Relaxed structures: Pmn21 Te2SO7(010) on P63/mmc SrAgP(10-14)

2 cells of Te2SO7(010) on 1 of SrAgP(10-14), with [001] along [1-210]; the film is strained by −1.9% and −4.4% in the plane and +3.5% along its normal. The learned potential PET-MAD placed the film on the substrate, for up to three pairs of terminations. DFT then relaxed up to 6 Å on each side of the interface, with the rest of the substrate held and the rest of the film rigid, and the same atoms of each slab alone.

The interface (26 Ag, 84 O, 26 P, 12 S, 26 Sr and 24 Te atoms), relaxed in r2SCAN+rVV10:
198
Lattice="4.394 0 0 0 17.3138 0 0 0 61.44" pbc="T T F"
Ag 2.199 5.796 6.694
P 0 6.056 7.544
Sr 4.389 3.096 8.1
Sr 4.391 11.581 8.155
Ag 0.002 8.439 8.277
P 0.002 17.194 8.746
Ag 2.2 1.007 9.031
P 2.198 9.706 9.029
Sr 2.196 6.465 9.732
Sr 2.198 15.29 9.673
Ag 2.197 11.954 10.327
P 2.198 3.276 10.378
P 4.393 13.056 10.903
Ag 0.002 4.425 10.973
Sr 4.393 1.191 11.531
Sr 4.392 9.769 11.515
Ag 0.002 15.3 12.108
P 0 6.638 12.192
Ag 2.197 7.733 12.742
P 2.197 16.389 12.742
Sr 2.197 4.519 13.346
Sr 2.197 13.176 13.346
Ag 2.197 1.306 13.951
P 2.197 9.963 13.951
P 0 2.421 14.555
Ag 0 11.078 14.555
Sr 0 7.865 15.16
Sr 0 16.521 15.16
Ag 0 4.651 15.764
P 0 13.308 15.764
P 2.197 5.766 16.369
Ag 2.197 14.423 16.369
Sr 2.197 2.553 16.973
Sr 2.197 11.21 16.973
Ag 2.197 7.997 17.578
P 2.197 16.654 17.578
Ag 0 0.455 18.182
P 0 9.112 18.182
Sr 0 5.898 18.787
Sr 0 14.555 18.787
P 0 2.685 19.391
Ag 0 11.342 19.391
Ag 2.197 3.8 19.996
P 2.197 12.457 19.996
Sr 2.197 0.587 20.6
Sr 2.197 9.244 20.6
P 2.197 6.03 21.205
Ag 2.197 14.687 21.205
Ag 0 7.146 21.809
P 0 15.803 21.809
Sr 0 3.932 22.414
Sr 0 12.589 22.414
Ag 0 0.719 23.018
P 0 9.376 23.018
P 2.197 1.834 23.623
Ag 2.197 10.491 23.623
Sr 2.197 7.278 24.227
Sr 2.197 15.935 24.227
Ag 2.197 4.064 24.832
P 2.197 12.721 24.832
P 4.393 5.186 25.372
Ag 4.392 13.727 25.551
Sr 0.008 10.554 26.029
Sr 4.376 1.938 26.091
Ag 0.001 7.343 26.709
P 4.356 15.988 26.697
P 2.204 8.444 27.185
Ag 2.161 17.053 27.254
Sr 2.182 5.216 27.872
Sr 2.153 13.847 28.205
P 2.172 1.993 28.37
Ag 2.228 10.656 28.499
P 0.023 11.633 28.828
Ag 4.384 3.123 29.137
Sr 4.338 0.021 29.778
Sr 0.136 8.489 29.798
P 4.362 5.395 30.021
O 1.728 15.526 30.074
Ag 2.175 5.38 31.021
O 2.429 8.854 30.977
S 2.064 15.853 31.519
O 3.526 15.873 31.617
O 1.527 17.217 31.77
O 1.048 7.599 32.447
S 1.914 8.804 32.365
O 1.505 14.843 32.417
O 1.097 10.029 32.558
O 2.982 8.722 33.359
Te 0.062 15.15 34.313
Te 0.453 1.137 34.498
Te 0.079 6.875 34.582
Te 0.019 10.461 34.578
O 1.585 2.748 34.808
O 1.794 6.265 35.036
O 0.575 8.671 35.04
O 1.882 14.915 35.019
O 1.72 11.078 35.101
O 1.769 0.351 35.514
O 3.986 1.75 36.146
O 4.057 15.321 36.324
O 2.936 4.251 36.404
O 4.003 6.65 36.458
O 3.938 10.575 36.474
O 2.841 12.955 36.481
Te 2.258 2.394 36.652
Te 2.336 14.802 36.931
Te 2.319 5.915 37.097
Te 2.247 11.255 37.11
O 0.888 4.27 38.141
O 2.5 8.598 38.092
O 0.888 12.927 38.141
O 2.521 17.247 38.099
O 3.39 3.028 38.938
O 3.387 5.494 38.936
O 3.39 11.685 38.938
O 3.387 14.151 38.936
S 4.204 4.262 39.138
S 4.204 12.919 39.138
S 2 8.597 39.464
S 2 17.254 39.464
O 1.182 1.17 39.67
O 1.187 7.365 39.673
O 1.182 9.826 39.67
O 1.187 16.022 39.673
O 0.308 4.263 40.505
O 3.072 8.595 40.467
O 0.308 12.92 40.505
O 3.072 17.252 40.467
Te 0.114 1.719 41.619
Te 0.111 6.812 41.61
Te 0.114 10.376 41.619
Te 0.111 15.469 41.61
O 1.802 2.307 42.239
O 1.795 6.216 42.234
O 0.642 8.593 42.158
O 1.802 10.964 42.239
O 1.795 14.873 42.234
O 0.642 17.25 42.158
O 4.005 1.885 43.565
O 2.835 4.263 43.635
O 4 6.642 43.559
O 4.005 10.542 43.565
O 2.835 12.92 43.635
O 4 15.299 43.559
Te 2.319 2.48 44.181
Te 2.314 6.048 44.172
Te 2.319 11.137 44.181
Te 2.314 14.705 44.172
O 0.888 4.27 45.318
O 2.504 8.596 45.273
O 0.888 12.927 45.318
O 2.504 17.253 45.273
O 3.39 3.028 46.114
O 3.387 5.494 46.112
O 3.39 11.685 46.114
O 3.387 14.151 46.112
S 4.204 4.262 46.314
S 4.204 12.919 46.314
S 2 8.597 46.64
S 2 17.254 46.64
O 1.182 1.17 46.847
O 1.187 7.365 46.849
O 1.182 9.826 46.847
O 1.187 16.022 46.849
O 3.072 8.595 47.643
O 3.072 17.252 47.643
O 0.308 4.263 47.682
O 0.308 12.92 47.682
Te 0.125 1.705 48.802
Te 0.123 6.823 48.791
Te 0.125 10.362 48.802
Te 0.123 15.48 48.791
O 0.699 8.591 49.332
O 0.699 17.248 49.332
O 1.811 2.339 49.414
O 1.804 6.179 49.404
O 1.811 10.996 49.414
O 1.804 14.835 49.404
O 4.002 1.831 50.767
O 2.904 4.264 50.757
O 3.997 6.696 50.757
O 4.002 10.488 50.767
O 2.904 12.921 50.757
O 3.997 15.353 50.757
Te 2.331 2.532 51.388
Te 2.327 5.997 51.376
Te 2.331 11.189 51.388
Te 2.327 14.654 51.376
O 0.89 4.267 52.304
O 0.89 12.924 52.304
O 3.434 3.04 53.205
O 3.436 5.5 53.202
O 3.434 11.697 53.205
O 3.436 14.157 53.202
S 4.278 4.27 53.436
S 4.278 12.927 53.436
O 0.469 4.27 54.725
O 0.469 12.927 54.725

The strained slab of Pmn21 Te2SO7(010) alone (84 O, 12 S and 24 Te atoms), relaxed in r2SCAN+rVV10:
120
Lattice="4.394 0 0 0 17.3138 0 0 0 38.4" pbc="T T F"
O 2.454 0.012 7.406
O 2.455 8.67 7.408
S 1.84 0.01 8.681
S 1.842 8.669 8.683
O 0.994 1.236 8.91
O 0.996 7.443 8.91
O 0.994 9.894 8.912
O 0.994 16.098 8.909
O 2.837 0.009 9.832
O 2.838 8.668 9.835
Te 4.272 1.736 10.732
Te 4.278 6.941 10.734
Te 4.272 10.395 10.732
Te 4.277 15.595 10.733
O 1.543 2.444 11.341
O 1.55 6.234 11.342
O 1.543 11.102 11.342
O 1.549 14.89 11.341
O 0.444 0.009 11.361
O 0.445 8.669 11.363
O 3.743 1.927 12.686
O 3.752 6.743 12.688
O 3.744 10.585 12.686
O 3.751 15.401 12.687
O 2.633 4.337 12.758
O 2.634 12.994 12.757
Te 2.065 2.572 13.296
Te 2.071 6.103 13.298
Te 2.066 11.23 13.296
Te 2.071 14.76 13.297
O 2.253 0.012 14.401
O 0.635 4.341 14.45
O 2.253 8.669 14.401
O 0.635 12.998 14.45
O 3.137 3.099 15.247
O 3.134 5.565 15.245
O 3.137 11.756 15.247
O 3.134 14.222 15.245
S 3.951 4.333 15.447
S 3.951 12.99 15.447
S 1.747 0.012 15.773
S 1.747 8.669 15.773
O 0.929 1.241 15.979
O 0.934 7.436 15.982
O 0.929 9.898 15.979
O 0.934 16.093 15.982
O 2.819 0.009 16.776
O 0.055 4.334 16.814
O 2.819 8.666 16.776
O 0.055 12.991 16.814
Te 4.255 1.79 17.928
Te 4.252 6.883 17.919
Te 4.255 10.447 17.928
Te 4.252 15.54 17.919
O 0.389 0.007 18.467
O 1.548 2.378 18.549
O 1.542 6.288 18.543
O 0.389 8.664 18.467
O 1.548 11.035 18.549
O 1.542 14.944 18.543
O 3.752 1.956 19.874
O 2.582 4.334 19.944
O 3.747 6.714 19.868
O 3.752 10.613 19.874
O 2.582 12.991 19.944
O 3.747 15.37 19.868
Te 2.066 2.551 20.491
Te 2.061 6.119 20.481
Te 2.066 11.208 20.491
Te 2.061 14.776 20.481
O 2.251 0.01 21.581
O 0.635 4.341 21.626
O 2.251 8.667 21.581
O 0.635 12.998 21.626
O 3.137 3.099 22.424
O 3.134 5.565 22.421
O 3.137 11.756 22.424
O 3.134 14.222 22.421
S 3.951 4.333 22.623
S 3.951 12.99 22.623
S 1.747 0.012 22.949
S 1.747 8.669 22.949
O 0.929 1.241 23.156
O 0.934 7.436 23.158
O 0.929 9.898 23.156
O 0.934 16.093 23.158
O 2.819 0.009 23.952
O 0.055 4.334 23.991
O 2.819 8.666 23.952
O 0.055 12.991 23.991
Te 4.266 1.776 25.111
Te 4.263 6.895 25.1
Te 4.266 10.433 25.111
Te 4.263 15.552 25.1
O 0.446 0.005 25.641
O 0.446 8.662 25.641
O 1.558 2.41 25.723
O 1.551 6.25 25.713
O 1.558 11.067 25.723
O 1.551 14.907 25.713
O 3.749 1.902 27.076
O 2.651 4.335 27.066
O 3.744 6.768 27.066
O 3.749 10.559 27.076
O 2.651 12.992 27.066
O 3.744 15.424 27.066
Te 2.078 2.603 27.697
Te 2.074 6.068 27.685
Te 2.078 11.26 27.697
Te 2.074 14.725 27.685
O 0.637 4.338 28.613
O 0.637 12.995 28.613
O 3.181 3.111 29.514
O 3.183 5.571 29.511
O 3.181 11.768 29.514
O 3.183 14.228 29.511
S 4.025 4.341 29.745
S 4.025 12.998 29.745
O 0.215 4.341 31.034
O 0.215 12.998 31.034
